Relaxed surfaces of UIr2Si2 (I4/mmm)

Miller indices refer to the conventional cell with roughly a = 4.0 Å, c = 9.9 Å. A slab's termination, or an adsorbate's site, needn't be the most stable one. Unless it was free, the lattice is the bulk crystal's, which may come from another functional.

A (001) slab (4 Ir, 4 Si and 2 U atoms, net moment 0.5 μB), relaxed in RPBE with the first 6 atoms held:
10
Lattice="4.0685 0 0 0 4.0685 0 0 0 24.3407" pbc="T T F"
U 2.034 2.034 6.695
Si 0 0 7.538
Ir 2.034 0 8.987
Ir 0 2.034 8.987
Si 2.034 2.034 10.326
U 0 0 11.514
Si 2.034 2.034 12.747
Ir 2.034 0 14.006
Ir 0 2.034 14.006
Si 0 0 15.261

A (001) slab (4 Ir, 4 Si and 2 U atoms, net moment 0.5 μB), relaxed in RPBE with the first 6 atoms held:
10
Lattice="4.0685 0 0 0 4.0685 0 0 0 24.3407" pbc="T T F"
Si 0 0 6.606
Ir 2.034 0 7.865
Ir 0 2.034 7.865
Si 2.034 2.034 9.138
U 0 0 10.326
Si 2.034 2.034 11.514
Ir 2.034 0 12.902
Ir 0 2.034 12.902
Si 0 0 14.331
U 2.034 2.034 15.17

A (001) slab with H added as an adsorbate (1 H, 8 Ir, 8 Si and 4 U atoms, net moment 1.2 μB), relaxed in RPBE with the first 12 atoms held:
21
Lattice="4.0685 4.0685 0 -4.0685 4.0685 0 0 0 24.3407" pbc="T T F"
U -2.034 2.034 6.695
U 2.034 2.034 6.695
Si 0 0 7.538
Si 0 4.068 7.538
Ir 0 2.034 8.987
Ir -2.034 4.068 8.987
Ir 2.034 4.068 8.987
Ir 0 6.103 8.987
Si -2.034 2.034 10.326
Si 2.034 2.034 10.326
U 0 0 11.514
U 0 4.068 11.514
Si -2.034 2.034 12.749
Si 2.034 2.034 12.749
Ir 0 2.015 14
Ir -2.053 4.068 14
Ir 2.053 4.068 13.999
Ir 0 6.122 14
Si 0 4.068 15.209
Si 0 0 15.361
H -0.001 0 16.865

A (001) slab with H added as an adsorbate (1 H, 8 Ir, 8 Si and 4 U atoms, net moment 0.4 μB), relaxed in RPBE with the first 12 atoms held:
21
Lattice="4.0685 4.0685 0 -4.0685 4.0685 0 0 0 24.3407" pbc="T T F"
Si 0 0 6.606
Si 0 4.068 6.606
Ir 0 2.034 7.865
Ir -2.034 4.068 7.865
Ir 2.034 4.068 7.865
Ir 0 6.103 7.865
Si -2.034 2.034 9.138
Si 2.034 2.034 9.138
U 0 0 10.326
U 0 4.068 10.326
Si -2.034 2.034 11.514
Si 2.034 2.034 11.514
Ir 2.034 4.068 12.83
Ir 0 2.034 12.898
Ir -2.034 4.068 12.915
Ir 0 6.103 12.898
Si 0.106 4.068 14.313
Si 3.963 4.068 14.313
U -2.034 2.189 15.221
U -2.034 5.948 15.221
H -2.034 4.068 16.501

A (001) slab with CO added as an adsorbate (1 C, 8 Ir, 1 O, 8 Si and 4 U atoms, net moment 4.8 μB), relaxed in RPBE with the first 12 atoms held:
22
Lattice="4.0685 4.0685 0 -4.0685 4.0685 0 0 0 24.3407" pbc="T T F"
Si 0 0 6.606
Si 0 4.068 6.606
Ir 0 2.034 7.865
Ir -2.034 4.068 7.865
Ir 2.034 4.068 7.865
Ir 0 6.103 7.865
Si -2.034 2.034 9.138
Si 2.034 2.034 9.138
U 0 0 10.326
U 0 4.068 10.326
Si -2.034 2.034 11.514
Si 2.034 2.034 11.514
Ir 0.001 2.034 12.831
Ir -2.032 4.069 12.878
Ir 2.036 4.068 12.878
Ir 0 6.103 12.869
Si 0 0.08 14.279
Si 0 3.988 14.279
U -1.869 6.103 15.236
U 1.807 6.103 15.268
C 0.104 6.103 16.734
O -0.966 6.103 17.4
